Relaxed surfaces of SnWO4 (P213)

Miller indices refer to the conventional cell with roughly a = 7.6 Å. A slab's termination, or an adsorbate's site, needn't be the most stable one. Unless it was free, the lattice is the bulk crystal's, which may come from another functional.

A (110) slab with OH added as an adsorbate (1 H, 33 O, 8 Sn and 8 W atoms, net moment 1 μB), relaxed in r2SCAN with the first 31 atoms held:
50
Lattice="7.3613 0 0 0 10.4105 0 0 0 24.47" pbc="T T F"
Sn 6.167 2.679 6.247
O 1.742 0.548 6.269
O 4.067 2.276 6.442
O 2.196 7.738 6.611
W 2.482 1.804 7.188
O 1.321 3.151 7.258
O 5.722 4.334 7.529
Sn 4.83 8.881 7.538
O 6.912 8.529 7.585
O 6.338 1.399 7.99
W 1.165 7.805 7.988
O 4.632 6.966 8.365
O 0.937 6.139 8.593
W 4.871 5.241 8.806
O 2.771 1.197 8.875
O 3.315 4.475 9.217
O 2.027 8.769 9.239
W 6.157 0.9 9.684
Sn 1.197 4.295 9.684
O 5.142 9.874 9.684
O 5.9 5.205 10.22
O 0.365 0.467 10.414
Sn 2.484 0 10.594
O 5.335 2.158 10.645
O 1.654 5.65 11.325
Sn 6.164 7.808 11.376
O 4.046 7.341 11.556
O 2.22 2.603 11.75
Sn 4.878 3.513 12.286
W 2.477 6.908 12.286
O 1.461 8.344 12.286
O 7.008 3.547 12.527
O 5.53 9.546 12.486
W 1.027 2.515 13.067
O 0.343 0.902 13.316
O 4.945 1.801 13.301
O 6.439 6.831 13.26
W 4.595 0.053 13.761
O 2.774 0.578 13.904
O 2.486 6.128 13.904
O 3.513 8.642 14.033
O 4.913 4.526 14.164
Sn 1.361 9.568 14.345
O 1.691 3.284 14.548
W 5.969 5.908 14.704
H 3.931 8.081 14.713
O 5.382 10.292 15.267
O 0.086 5.408 15.593
Sn 2.182 4.981 15.674
O 4.979 6.897 15.715

A (110) slab with OH added as an adsorbate (1 H, 33 O, 8 Sn and 8 W atoms, net moment 1 μB), relaxed in r2SCAN with the first 31 atoms held:
50
Lattice="7.3613 0 0 0 10.4105 0 0 0 24.47" pbc="T T F"
Sn 6.167 2.679 6.247
O 1.742 0.548 6.269
O 4.067 2.276 6.442
O 2.196 7.738 6.611
W 2.482 1.804 7.188
O 1.321 3.151 7.258
O 5.722 4.334 7.529
Sn 4.83 8.881 7.538
O 6.912 8.529 7.585
O 6.338 1.399 7.99
W 1.165 7.805 7.988
O 4.632 6.966 8.365
O 0.937 6.139 8.593
W 4.871 5.241 8.806
O 2.771 1.197 8.875
O 3.315 4.475 9.217
O 2.027 8.769 9.239
W 6.157 0.9 9.684
Sn 1.197 4.295 9.684
O 5.142 9.874 9.684
O 5.9 5.205 10.22
O 0.365 0.467 10.414
Sn 2.484 0 10.594
O 5.335 2.158 10.645
O 1.654 5.65 11.325
Sn 6.164 7.808 11.376
O 4.046 7.341 11.556
O 2.22 2.603 11.75
Sn 4.878 3.513 12.286
W 2.477 6.908 12.286
O 1.461 8.344 12.286
O 5.696 9.671 12.401
O 6.959 3.406 12.632
W 1.115 2.553 13.11
O 4.653 1.757 13.269
O 6.323 6.935 13.324
O 0.903 0.841 13.494
O 3.508 9.062 13.843
W 4.804 10.391 13.807
O 2.551 6.245 13.955
O 4.89 4.522 14.153
O 1.924 3.356 14.492
W 5.958 5.896 14.724
Sn 1.711 9.619 14.798
O 5.923 10.23 15.094
O 3.218 0.658 15.209
H 3.058 1.603 15.297
O 0.145 5.343 15.459
Sn 2.246 5.108 15.692
O 5.048 6.746 15.901

A (110) slab with OH added as an adsorbate (1 H, 33 O, 8 Sn and 8 W atoms, net moment 1 μB), relaxed in r2SCAN with the first 31 atoms held:
50
Lattice="7.3613 0 0 0 10.4105 0 0 0 24.47" pbc="T T F"
Sn 6.167 2.679 6.247
O 1.742 0.548 6.269
O 4.067 2.276 6.442
O 2.196 7.738 6.611
W 2.482 1.804 7.188
O 1.321 3.151 7.258
O 5.722 4.334 7.529
Sn 4.83 8.881 7.538
O 6.912 8.529 7.585
O 6.338 1.399 7.99
W 1.165 7.805 7.988
O 4.632 6.966 8.365
O 0.937 6.139 8.593
W 4.871 5.241 8.806
O 2.771 1.197 8.875
O 3.315 4.475 9.217
O 2.027 8.769 9.239
W 6.157 0.9 9.684
Sn 1.197 4.295 9.684
O 5.142 9.874 9.684
O 5.9 5.205 10.22
O 0.365 0.467 10.414
Sn 2.484 0 10.594
O 5.335 2.158 10.645
O 1.654 5.65 11.325
Sn 6.164 7.808 11.376
O 4.046 7.341 11.556
O 2.22 2.603 11.75
Sn 4.878 3.513 12.286
W 2.477 6.908 12.286
O 1.461 8.344 12.286
O 6.952 3.425 12.597
O 5.595 9.48 12.669
W 1.119 2.628 13.133
O 6.461 6.686 13.099
O 4.616 1.797 13.336
O 0.809 0.974 13.685
W 4.883 0.101 13.95
O 2.605 6.302 13.958
H 0.788 8.321 14.073
O 4.936 4.541 14.159
O 1.91 3.526 14.447
O 3.347 9.884 14.453
W 6.019 5.934 14.659
O 0.475 8.364 14.989
O 5.972 0.162 15.351
O 0.102 5.325 15.546
Sn 2.209 5.241 15.735
O 5.047 6.93 15.659
Sn 0.786 10.233 15.654

A (110) slab (32 O, 8 Sn and 8 W atoms), relaxed in r2SCAN with the first 31 atoms held:
48
Lattice="7.3613 0 0 0 10.4105 0 0 0 24.47" pbc="T T F"
Sn 6.167 2.679 6.247
O 1.742 0.548 6.269
O 4.067 2.276 6.442
O 2.196 7.738 6.611
W 2.482 1.804 7.188
O 1.321 3.151 7.258
O 5.722 4.334 7.529
Sn 4.83 8.881 7.538
O 6.912 8.529 7.585
O 6.338 1.399 7.99
W 1.165 7.805 7.988
O 4.632 6.966 8.365
O 0.937 6.139 8.593
W 4.871 5.241 8.806
O 2.771 1.197 8.875
O 3.315 4.475 9.217
O 2.027 8.769 9.239
W 6.157 0.9 9.684
Sn 1.197 4.295 9.684
O 5.142 9.874 9.684
O 5.9 5.205 10.22
O 0.365 0.467 10.414
Sn 2.484 0 10.594
O 5.335 2.158 10.645
O 1.654 5.65 11.325
Sn 6.164 7.808 11.376
O 4.046 7.341 11.556
O 2.22 2.603 11.75
Sn 4.878 3.513 12.286
W 2.477 6.908 12.286
O 1.461 8.344 12.286
O 7.016 3.322 12.772
O 5.812 9.404 12.799
O 6.461 6.563 13.064
W 1.208 2.558 13.176
O 4.639 1.633 13.337
O 0.968 0.833 13.615
O 2.658 6.406 13.979
W 4.871 10.392 13.983
O 3.25 9.66 14.337
O 2.072 3.465 14.448
Sn 1.161 9.325 14.423
O 5.002 4.642 14.704
W 6.171 5.984 14.759
O 5.836 0.101 15.401
O 0.391 5.513 15.513
Sn 2.493 5.126 15.724
O 5.438 7.259 15.657

A (110) slab (32 O, 8 Sn and 8 W atoms), relaxed in HSE06+D4 with the first 31 atoms held:
48
Lattice="7.3613 0 0 0 10.4105 0 0 0 24.47" pbc="T T F"
Sn 6.167 2.679 6.247
O 1.742 0.548 6.269
O 4.067 2.276 6.442
O 2.196 7.738 6.611
W 2.482 1.804 7.188
O 1.321 3.151 7.258
O 5.722 4.334 7.529
Sn 4.83 8.881 7.538
O 6.912 8.529 7.585
O 6.338 1.399 7.99
W 1.165 7.805 7.988
O 4.632 6.966 8.365
O 0.937 6.139 8.593
W 4.871 5.241 8.806
O 2.771 1.197 8.875
O 3.315 4.475 9.217
O 2.027 8.769 9.239
W 6.157 0.9 9.684
Sn 1.197 4.295 9.684
O 5.142 9.874 9.684
O 5.9 5.205 10.22
O 0.365 0.467 10.414
Sn 2.484 0 10.594
O 5.335 2.158 10.645
O 1.654 5.65 11.325
Sn 6.164 7.808 11.376
O 4.046 7.341 11.556
O 2.22 2.603 11.75
Sn 4.878 3.513 12.286
W 2.477 6.908 12.286
O 1.461 8.344 12.286
O 7.019 3.313 12.726
O 5.743 9.418 12.779
O 6.46 6.583 13.074
W 1.201 2.574 13.157
O 4.646 1.644 13.35
O 0.975 0.862 13.628
W 4.876 0.001 13.99
O 2.668 6.404 13.968
O 2.023 3.503 14.428
O 3.262 9.716 14.408
Sn 1.178 9.397 14.514
O 5.07 4.635 14.699
W 6.17 6.015 14.761
O 5.897 0.106 15.364
O 0.393 5.608 15.54
O 5.383 7.265 15.635
Sn 2.46 5.15 15.722

A (110) slab with OH added as an adsorbate (1 H, 33 O, 8 Sn and 8 W atoms, net moment 1 μB), relaxed in HSE06+D4 with the first 31 atoms held:
50
Lattice="7.3613 0 0 0 10.4105 0 0 0 24.47" pbc="T T F"
Sn 6.167 2.679 6.247
O 1.742 0.548 6.269
O 4.067 2.276 6.442
O 2.196 7.738 6.611
W 2.482 1.804 7.188
O 1.321 3.151 7.258
O 5.722 4.334 7.529
Sn 4.83 8.881 7.538
O 6.912 8.529 7.585
O 6.338 1.399 7.99
W 1.165 7.805 7.988
O 4.632 6.966 8.365
O 0.937 6.139 8.593
W 4.871 5.241 8.806
O 2.771 1.197 8.875
O 3.315 4.475 9.217
O 2.027 8.769 9.239
W 6.157 0.9 9.684
Sn 1.197 4.295 9.684
O 5.142 9.874 9.684
O 5.9 5.205 10.22
O 0.365 0.467 10.414
Sn 2.484 0 10.594
O 5.335 2.158 10.645
O 1.654 5.65 11.325
Sn 6.164 7.808 11.376
O 4.046 7.341 11.556
O 2.22 2.603 11.75
Sn 4.878 3.513 12.286
W 2.477 6.908 12.286
O 1.461 8.344 12.286
O 5.684 9.687 12.391
O 6.956 3.407 12.603
W 1.105 2.561 13.088
O 4.661 1.767 13.262
O 6.318 6.971 13.341
O 0.894 0.863 13.481
O 3.513 9.084 13.827
W 4.805 10.402 13.793
O 2.553 6.258 13.948
O 4.905 4.552 14.113
O 1.899 3.367 14.47
W 5.952 5.918 14.717
Sn 1.712 9.627 14.766
O 5.919 10.228 15.069
O 3.218 0.677 15.171
H 3.056 1.619 15.25
O 0.133 5.37 15.449
Sn 2.232 5.11 15.682
O 5.031 6.739 15.892

A (110) slab with OH added as an adsorbate (1 H, 33 O, 8 Sn and 8 W atoms, net moment 1 μB), relaxed in HSE06+D4 with the first 31 atoms held:
50
Lattice="7.3613 0 0 0 10.4105 0 0 0 24.47" pbc="T T F"
Sn 6.167 2.679 6.247
O 1.742 0.548 6.269
O 4.067 2.276 6.442
O 2.196 7.738 6.611
W 2.482 1.804 7.188
O 1.321 3.151 7.258
O 5.722 4.334 7.529
Sn 4.83 8.881 7.538
O 6.912 8.529 7.585
O 6.338 1.399 7.99
W 1.165 7.805 7.988
O 4.632 6.966 8.365
O 0.937 6.139 8.593
W 4.871 5.241 8.806
O 2.771 1.197 8.875
O 3.315 4.475 9.217
O 2.027 8.769 9.239
W 6.157 0.9 9.684
Sn 1.197 4.295 9.684
O 5.142 9.874 9.684
O 5.9 5.205 10.22
O 0.365 0.467 10.414
Sn 2.484 0 10.594
O 5.335 2.158 10.645
O 1.654 5.65 11.325
Sn 6.164 7.808 11.376
O 4.046 7.341 11.556
O 2.22 2.603 11.75
Sn 4.878 3.513 12.286
W 2.477 6.908 12.286
O 1.461 8.344 12.286
O 6.946 3.427 12.577
O 5.592 9.503 12.644
W 1.112 2.638 13.112
O 6.435 6.711 13.121
O 4.614 1.805 13.327
O 0.812 0.997 13.663
W 4.89 0.112 13.927
O 2.607 6.301 13.945
O 4.93 4.544 14.133
H 0.789 8.324 14.056
O 1.893 3.535 14.424
O 3.371 9.887 14.433
W 6.001 5.929 14.655
O 0.517 8.369 14.982
O 5.981 0.166 15.317
O 0.086 5.327 15.523
Sn 2.197 5.241 15.722
O 5.035 6.903 15.669
Sn 0.805 10.226 15.651
